Relaxed structures: P6/mmm LaZn5(10-10) on C2/m Al2O3(100)

2 cells of LaZn5(10-10) on 3 of Al2O3(100), with [1-210] along [001]; the film is strained by +4.1% and +3.7% in the plane and −3.3% along its normal. The learned potential PET-MAD placed the film on the substrate, for up to three pairs of terminations. DFT then relaxed up to 6 Å on each side of the interface, with the rest of the substrate held and the rest of the film rigid, and the same atoms of each slab alone.

The interface (48 Al, 6 La, 72 O and 30 Zn atoms), relaxed in r2SCAN+rVV10:
156
Lattice="0 5.6097 0 -8.7086 0 0 0 0 50.4" pbc="T T F"
O -7.257 1.139 7.592
O -4.354 1.139 7.592
O -1.451 1.139 7.592
O -7.258 4.311 7.617
O -4.355 4.311 7.617
O -1.452 4.311 7.617
Al -5.805 5.534 7.851
Al -2.902 5.534 7.851
Al 0 5.534 7.851
Al -7.256 2.719 8.431
Al -4.354 2.719 8.431
Al -1.451 2.719 8.431
O -5.805 2.703 9.446
O -2.902 2.703 9.446
O 0.001 2.703 9.446
O -5.805 5.559 9.669
O -2.902 5.559 9.669
O 0.001 5.559 9.669
Al -7.256 5.522 10.636
Al -4.354 5.522 10.636
Al -1.451 5.522 10.636
Al -5.805 2.798 11.327
Al -2.902 2.798 11.327
Al 0.001 2.798 11.327
O -7.256 3.965 11.42
O -4.354 3.965 11.42
O -1.451 3.965 11.42
O -7.256 1.454 11.525
O -4.353 1.454 11.525
O -1.451 1.454 11.525
O -5.806 2.636 13.273
O -2.903 2.636 13.273
O 0 2.636 13.273
O -5.806 0.106 13.401
O -2.903 0.106 13.401
O 0 0.106 13.401
Al -7.257 1.284 13.443
Al -4.354 1.284 13.443
Al -1.451 1.284 13.443
Al -5.806 4.162 14.211
Al -2.903 4.162 14.211
Al 0 4.162 14.211
O -7.257 4.113 15.193
O -4.354 4.113 15.193
O -1.451 4.113 15.193
O -7.257 1.406 15.302
O -4.354 1.406 15.302
O -1.451 1.406 15.302
Al -5.806 1.357 16.284
Al -2.903 1.357 16.284
Al 0 1.357 16.284
Al -7.257 4.235 17.052
Al -4.354 4.235 17.052
Al -1.451 4.235 17.052
O -5.806 5.413 17.094
O -2.903 5.413 17.094
O 0 5.413 17.094
O -5.806 2.883 17.222
O -2.903 2.883 17.222
O 0 2.883 17.222
O -7.257 4.061 18.975
O -4.354 4.061 18.975
O -1.451 4.061 18.975
O -7.257 1.531 19.103
O -4.354 1.531 19.103
O -1.451 1.531 19.103
Al -5.806 2.709 19.145
Al -2.903 2.709 19.145
Al 0 2.709 19.145
Al -7.257 5.587 19.913
Al -4.354 5.587 19.913
Al -1.451 5.587 19.913
O -5.806 5.538 20.895
O -2.903 5.538 20.895
O 0 5.538 20.895
O -5.806 2.831 21.004
O -2.903 2.831 21.004
O 0 2.831 21.004
Al -7.257 2.782 21.985
Al -4.354 2.782 21.985
Al -1.451 2.782 21.985
Al -5.806 0.05 22.754
Al -2.903 0.05 22.754
Al 0 0.05 22.754
O -7.257 1.228 22.795
O -4.354 1.228 22.795
O -1.451 1.228 22.795
O -7.257 4.308 22.924
O -4.354 4.308 22.924
O -1.451 4.308 22.924
O -5.791 5.484 24.69
O -2.912 5.486 24.693
O 0.001 5.476 24.674
O -5.791 2.939 24.808
O -2.911 2.939 24.814
O 0 2.941 24.78
Al -7.255 4.115 24.839
Al -4.352 4.126 24.847
Al -1.45 4.117 24.84
Al -0.003 1.395 25.606
Al -5.779 1.397 25.653
Al -2.924 1.397 25.662
O -7.256 1.365 26.586
O -1.45 1.368 26.604
O -4.354 1.373 26.7
O -7.263 4.232 26.682
O -4.353 4.232 26.72
O -1.441 4.231 26.687
Al -8.705 4.207 27.677
Al -5.819 4.206 27.665
Al -2.887 4.206 27.665
Al -7.273 1.394 28.433
Al -1.427 1.394 28.465
O -8.698 2.659 28.55
O -8.697 0.128 28.583
O -5.886 0.088 28.647
O -5.884 2.699 28.617
O -2.829 2.703 28.626
O -2.828 0.085 28.654
Al -4.356 1.395 28.675
La -6.541 4.223 31.022
La -2.35 4.214 31.027
Zn -4.441 1.434 31.242
Zn -0.109 1.435 31.203
Zn -6.667 1.416 32.425
Zn -2.234 1.408 32.461
Zn -0.088 2.924 33.243
Zn -0.086 5.541 33.24
Zn -4.45 5.555 33.25
Zn -4.449 2.907 33.255
Zn -6.637 4.236 34.132
Zn -2.253 4.239 34.139
La -6.591 1.432 35.51
La -2.299 1.434 35.513
Zn -4.446 4.234 35.522
Zn -0.09 4.235 35.559
Zn -6.622 4.237 36.976
Zn -2.268 4.237 36.976
Zn -4.445 0.03 37.784
Zn -0.091 0.03 37.784
Zn -4.446 2.834 37.783
Zn -0.091 2.834 37.783
Zn -6.623 1.43 38.564
Zn -2.269 1.43 38.564
Zn -4.447 1.43 40.024
Zn -0.092 1.43 40.024
La -6.623 4.236 39.995
La -2.269 4.236 39.995
Zn -6.629 1.428 41.749
Zn -2.275 1.428 41.749
Zn -4.452 2.933 42.097
Zn -0.098 2.933 42.097
Zn -4.454 5.535 42.1
Zn -0.1 5.535 42.1
Zn -6.633 4.233 42.901
Zn -2.279 4.233 42.901

The strained slab of P6/mmm LaZn5(10-10) alone (6 La and 30 Zn atoms), relaxed in r2SCAN+rVV10:
36
Lattice="0 5.6097 0 -8.7086 0 0 0 0 25.6" pbc="T T F"
Zn -4.427 1.407 6.896
Zn -0.073 1.405 6.896
La -6.602 4.213 6.939
La -2.246 4.212 6.938
Zn -6.604 1.406 8.203
Zn -2.25 1.404 8.203
Zn -4.424 2.869 9.026
Zn -0.071 2.869 9.026
Zn -4.425 5.562 9.039
Zn -0.07 5.562 9.04
Zn -6.601 4.227 9.951
Zn -2.247 4.229 9.951
La -6.601 1.42 11.282
La -2.246 1.421 11.283
Zn -4.424 4.212 11.334
Zn -0.07 4.211 11.334
Zn -6.601 4.224 12.757
Zn -2.246 4.224 12.757
Zn -4.424 0.017 13.565
Zn -0.07 0.017 13.565
Zn -4.424 2.821 13.565
Zn -0.07 2.821 13.565
Zn -6.602 1.417 14.345
Zn -2.247 1.417 14.345
Zn -4.425 1.418 15.806
Zn -0.071 1.418 15.806
La -6.601 4.223 15.777
La -2.247 4.223 15.777
Zn -6.607 1.415 17.531
Zn -2.253 1.415 17.531
Zn -4.431 2.92 17.878
Zn -0.076 2.92 17.878
Zn -4.433 5.522 17.882
Zn -0.079 5.522 17.882
Zn -6.612 4.22 18.682
Zn -2.257 4.22 18.682

The interface (48 Al, 6 La, 72 O and 30 Zn atoms), relaxed in r2SCAN+rVV10:
156
Lattice="0 5.6097 0 -8.7086 0 0 0 0 50.4" pbc="T T F"
O -7.257 1.139 7.683
O -4.354 1.139 7.683
O -1.451 1.139 7.683
O -7.258 4.311 7.708
O -4.355 4.311 7.708
O -1.452 4.311 7.708
Al -5.805 5.534 7.942
Al -2.902 5.534 7.942
Al 0 5.534 7.942
Al -7.256 2.719 8.522
Al -4.354 2.719 8.522
Al -1.451 2.719 8.522
O -5.805 2.703 9.537
O -2.902 2.703 9.537
O 0.001 2.703 9.537
O -5.805 5.559 9.761
O -2.902 5.559 9.761
O 0.001 5.559 9.761
Al -7.256 5.522 10.727
Al -4.354 5.522 10.727
Al -1.451 5.522 10.727
Al -5.805 2.798 11.419
Al -2.902 2.798 11.419
Al 0.001 2.798 11.419
O -7.256 3.965 11.511
O -4.354 3.965 11.511
O -1.451 3.965 11.511
O -7.256 1.454 11.617
O -4.353 1.454 11.617
O -1.451 1.454 11.617
O -5.806 2.636 13.365
O -2.903 2.636 13.365
O 0 2.636 13.365
O -5.806 0.106 13.493
O -2.903 0.106 13.493
O 0 0.106 13.493
Al -7.257 1.284 13.535
Al -4.354 1.284 13.535
Al -1.451 1.284 13.535
Al -5.806 4.162 14.303
Al -2.903 4.162 14.303
Al 0 4.162 14.303
O -7.257 4.113 15.284
O -4.354 4.113 15.284
O -1.451 4.113 15.284
O -7.257 1.406 15.393
O -4.354 1.406 15.393
O -1.451 1.406 15.393
Al -5.806 1.357 16.375
Al -2.903 1.357 16.375
Al 0 1.357 16.375
Al -7.257 4.235 17.143
Al -4.354 4.235 17.143
Al -1.451 4.235 17.143
O -5.806 5.413 17.185
O -2.903 5.413 17.185
O 0 5.413 17.185
O -5.806 2.883 17.313
O -2.903 2.883 17.313
O 0 2.883 17.313
O -7.257 4.061 19.066
O -4.354 4.061 19.066
O -1.451 4.061 19.066
O -7.257 1.531 19.194
O -4.354 1.531 19.194
O -1.451 1.531 19.194
Al -5.806 2.709 19.236
Al -2.903 2.709 19.236
Al 0 2.709 19.236
Al -7.257 5.587 20.005
Al -4.354 5.587 20.005
Al -1.451 5.587 20.005
O -5.806 5.538 20.986
O -2.903 5.538 20.986
O 0 5.538 20.986
O -5.806 2.831 21.095
O -2.903 2.831 21.095
O 0 2.831 21.095
Al -7.257 2.782 22.077
Al -4.354 2.782 22.077
Al -1.451 2.782 22.077
Al -5.806 0.05 22.845
Al -2.903 0.05 22.845
Al 0 0.05 22.845
O -7.257 1.228 22.887
O -4.354 1.228 22.887
O -1.451 1.228 22.887
O -7.257 4.308 23.015
O -4.354 4.308 23.015
O -1.451 4.308 23.015
O -8.707 5.481 24.765
O -5.797 5.487 24.774
O -2.909 5.487 24.774
O -8.707 2.969 24.886
O -5.793 2.962 24.905
O -2.913 2.963 24.905
Al -7.252 4.135 24.951
Al -4.353 4.143 24.959
Al -1.454 4.135 24.951
Al -8.707 1.41 25.668
Al -5.788 1.407 25.704
Al -2.918 1.407 25.704
O -7.257 1.374 26.642
O -1.45 1.375 26.642
O -4.353 1.346 26.715
O -7.256 4.253 26.817
O -4.354 4.252 26.848
O -1.452 4.253 26.817
Al -5.816 4.204 27.824
Al -2.892 4.204 27.825
Al 0 4.257 27.814
Al -7.285 1.455 28.467
Al -1.422 1.455 28.467
Al -4.354 1.436 28.593
O -5.823 2.625 28.621
O -2.885 2.624 28.62
O 0.001 2.677 28.612
O 0.001 0.214 28.654
O -5.86 0.133 28.762
O -2.848 0.134 28.762
Zn -6.368 5.441 30.89
Zn -2.331 5.44 30.891
Zn -8.703 1.079 31.686
Zn -4.35 1.208 31.722
Zn -8.704 4.036 31.729
Zn -6.547 2.548 31.837
Zn -2.151 2.547 31.841
Zn -4.349 3.979 31.79
Zn -8.703 2.526 33.844
La -6.546 5.332 33.839
La -2.152 5.333 33.839
Zn -4.348 2.514 33.895
Zn -6.541 2.531 35.281
Zn -2.157 2.532 35.281
Zn -8.703 1.129 36.099
Zn -4.349 1.129 36.099
Zn -8.703 3.934 36.099
Zn -4.348 3.934 36.099
Zn -6.525 5.336 36.908
Zn -2.171 5.336 36.908
La -6.524 2.531 38.346
La -2.17 2.531 38.346
Zn -8.704 5.338 38.313
Zn -4.35 5.338 38.313
Zn -6.527 5.335 39.724
Zn -2.173 5.335 39.724
Zn -8.705 1.062 40.597
Zn -4.351 1.062 40.597
Zn -8.706 3.998 40.594
Zn -4.352 3.998 40.594
Zn -6.53 2.524 41.41
Zn -2.176 2.524 41.41
Zn -4.354 2.533 42.72
Zn 0.001 2.533 42.72
La -6.528 5.327 42.74
La -2.174 5.327 42.74

The strained slab of P6/mmm LaZn5(10-10) alone (6 La and 30 Zn atoms), relaxed in r2SCAN+rVV10:
36
Lattice="0 5.6097 0 -8.7086 0 0 0 0 25.6" pbc="T T F"
Zn -6.521 5.443 6.908
Zn -2.167 5.443 6.908
Zn -8.698 1.186 7.632
Zn -4.343 1.186 7.632
Zn -8.698 4.093 7.632
Zn -4.343 4.093 7.632
Zn -6.521 2.64 7.827
Zn -2.166 2.64 7.827
Zn -8.696 2.64 9.784
Zn -4.342 2.64 9.784
La -6.52 5.445 9.829
La -2.165 5.445 9.829
Zn -6.519 2.64 11.219
Zn -2.165 2.64 11.219
Zn -8.696 1.238 12.038
Zn -4.342 1.238 12.038
Zn -8.696 4.044 12.039
Zn -4.341 4.044 12.039
Zn -6.518 5.446 12.848
Zn -2.164 5.446 12.848
La -6.517 2.641 14.285
La -2.163 2.641 14.285
Zn -8.697 5.447 14.253
Zn -4.343 5.447 14.253
Zn -6.52 5.445 15.664
Zn -2.166 5.445 15.664
Zn -8.698 1.171 16.537
Zn -4.344 1.171 16.537
Zn -8.699 4.108 16.534
Zn -4.345 4.108 16.534
Zn -6.523 2.634 17.349
Zn -2.169 2.634 17.349
Zn -8.701 2.643 18.659
Zn -4.346 2.643 18.659
La -6.521 5.437 18.679
La -2.166 5.437 18.679

The interface (48 Al, 6 La, 72 O and 30 Zn atoms), relaxed in r2SCAN+rVV10:
156
Lattice="0 5.6097 0 -8.7086 0 0 0 0 50.4" pbc="T T F"
O -7.257 1.139 7.682
O -4.354 1.139 7.682
O -1.451 1.139 7.682
O -7.258 4.311 7.707
O -4.355 4.311 7.707
O -1.452 4.311 7.707
Al -5.805 5.534 7.941
Al -2.902 5.534 7.941
Al 0 5.534 7.941
Al -7.256 2.719 8.521
Al -4.354 2.719 8.521
Al -1.451 2.719 8.521
O -5.805 2.703 9.536
O -2.902 2.703 9.536
O 0.001 2.703 9.536
O -5.805 5.559 9.76
O -2.902 5.559 9.76
O 0.001 5.559 9.76
Al -7.256 5.522 10.726
Al -4.354 5.522 10.726
Al -1.451 5.522 10.726
Al -5.805 2.798 11.417
Al -2.902 2.798 11.417
Al 0.001 2.798 11.417
O -7.256 3.965 11.51
O -4.354 3.965 11.51
O -1.451 3.965 11.51
O -7.256 1.454 11.615
O -4.353 1.454 11.615
O -1.451 1.454 11.615
O -5.806 2.636 13.363
O -2.903 2.636 13.363
O 0 2.636 13.363
O -5.806 0.106 13.491
O -2.903 0.106 13.491
O 0 0.106 13.491
Al -7.257 1.284 13.533
Al -4.354 1.284 13.533
Al -1.451 1.284 13.533
Al -5.806 4.162 14.301
Al -2.903 4.162 14.301
Al 0 4.162 14.301
O -7.257 4.113 15.283
O -4.354 4.113 15.283
O -1.451 4.113 15.283
O -7.257 1.406 15.392
O -4.354 1.406 15.392
O -1.451 1.406 15.392
Al -5.806 1.357 16.374
Al -2.903 1.357 16.374
Al 0 1.357 16.374
Al -7.257 4.235 17.142
Al -4.354 4.235 17.142
Al -1.451 4.235 17.142
O -5.806 5.413 17.184
O -2.903 5.413 17.184
O 0 5.413 17.184
O -5.806 2.883 17.312
O -2.903 2.883 17.312
O 0 2.883 17.312
O -7.257 4.061 19.065
O -4.354 4.061 19.065
O -1.451 4.061 19.065
O -7.257 1.531 19.193
O -4.354 1.531 19.193
O -1.451 1.531 19.193
Al -5.806 2.709 19.235
Al -2.903 2.709 19.235
Al 0 2.709 19.235
Al -7.257 5.587 20.003
Al -4.354 5.587 20.003
Al -1.451 5.587 20.003
O -5.806 5.538 20.985
O -2.903 5.538 20.985
O 0 5.538 20.985
O -5.806 2.831 21.094
O -2.903 2.831 21.094
O 0 2.831 21.094
Al -7.257 2.782 22.076
Al -4.354 2.782 22.076
Al -1.451 2.782 22.076
Al -5.806 0.05 22.844
Al -2.903 0.05 22.844
Al 0 0.05 22.844
O -7.257 1.228 22.885
O -4.354 1.228 22.885
O -1.451 1.228 22.885
O -7.257 4.308 23.014
O -4.354 4.308 23.014
O -1.451 4.308 23.014
O -5.801 5.485 24.775
O -2.907 5.485 24.775
O 0 5.486 24.781
O -5.801 2.958 24.878
O -2.907 2.957 24.878
O 0 2.958 24.889
Al -7.255 4.129 24.944
Al -4.354 4.131 24.942
Al -1.453 4.129 24.944
Al -5.802 1.409 25.689
Al -2.906 1.409 25.689
Al 0 1.409 25.705
O -7.245 1.397 26.67
O -4.354 1.383 26.681
O -1.463 1.397 26.67
O -7.244 4.218 26.812
O -4.354 4.214 26.821
O -1.463 4.218 26.811
Al -5.804 4.188 27.814
Al -2.904 4.189 27.814
Al 0.001 4.218 27.795
Al -7.293 1.417 28.52
Al -4.353 1.406 28.522
Al -1.415 1.417 28.52
O -8.707 0.18 28.578
O -5.798 0.146 28.673
O -2.91 0.146 28.672
O -5.802 2.652 28.728
O -2.906 2.653 28.726
O 0 2.674 28.669
Zn -6.405 0.253 30.846
Zn -2.283 0.258 30.848
Zn -8.695 0.45 31.805
La -6.451 2.966 32.038
La -2.225 2.967 32.038
Zn -4.343 0.3 32.129
Zn -6.555 0.157 33.517
Zn -2.125 0.158 33.517
Zn -8.693 1.725 34.121
Zn -8.693 4.418 34.102
Zn -4.338 1.74 34.262
Zn -4.339 4.426 34.263
Zn -6.548 3.126 35.11
Zn -2.129 3.125 35.109
La -6.517 0.325 36.552
La -2.162 0.325 36.552
Zn -8.693 3.131 36.552
Zn -4.338 3.131 36.552
Zn -6.516 3.13 38.009
Zn -2.161 3.13 38.009
Zn -8.695 1.751 38.788
Zn -4.341 1.751 38.788
Zn -8.695 4.51 38.784
Zn -4.341 4.51 38.784
Zn -6.521 0.32 39.584
Zn -2.167 0.32 39.584
Zn -8.699 0.324 40.948
Zn -4.345 0.324 40.948
La -6.517 3.126 41.112
La -2.163 3.126 41.112
Zn -6.523 0.32 42.632
Zn -2.168 0.32 42.632
Zn -8.698 1.823 43.005
Zn -4.344 1.823 43.005
Zn -8.697 4.432 43.005
Zn -4.343 4.432 43.005

The strained slab of P6/mmm LaZn5(10-10) alone (6 La and 30 Zn atoms), relaxed in r2SCAN+rVV10:
36
Lattice="0 5.6097 0 -8.7086 0 0 0 0 25.6" pbc="T T F"
Zn -6.507 0.264 6.592
Zn -2.152 0.265 6.592
Zn -8.682 0.264 7.886
Zn -4.328 0.258 7.886
La -6.498 3.07 7.986
La -2.145 3.071 7.986
Zn -6.503 0.264 9.4
Zn -2.148 0.266 9.4
Zn -8.677 1.705 10.117
Zn -4.323 1.704 10.115
Zn -8.677 4.43 10.114
Zn -4.322 4.43 10.117
Zn -6.499 3.066 11.017
Zn -2.144 3.065 11.017
La -6.5 0.26 12.455
La -2.145 0.26 12.455
Zn -8.675 3.067 12.455
Zn -4.321 3.067 12.455
Zn -6.498 3.066 13.912
Zn -2.144 3.066 13.912
Zn -8.678 1.687 14.691
Zn -4.324 1.687 14.691
Zn -8.678 4.446 14.686
Zn -4.324 4.446 14.686
Zn -6.504 0.256 15.487
Zn -2.15 0.256 15.487
Zn -8.682 0.259 16.851
Zn -4.328 0.259 16.851
La -6.5 3.061 17.015
La -2.146 3.061 17.015
Zn -6.505 0.255 18.535
Zn -2.151 0.255 18.535
Zn -8.681 1.758 18.908
Zn -4.327 1.758 18.908
Zn -8.68 4.368 18.908
Zn -4.326 4.368 18.908
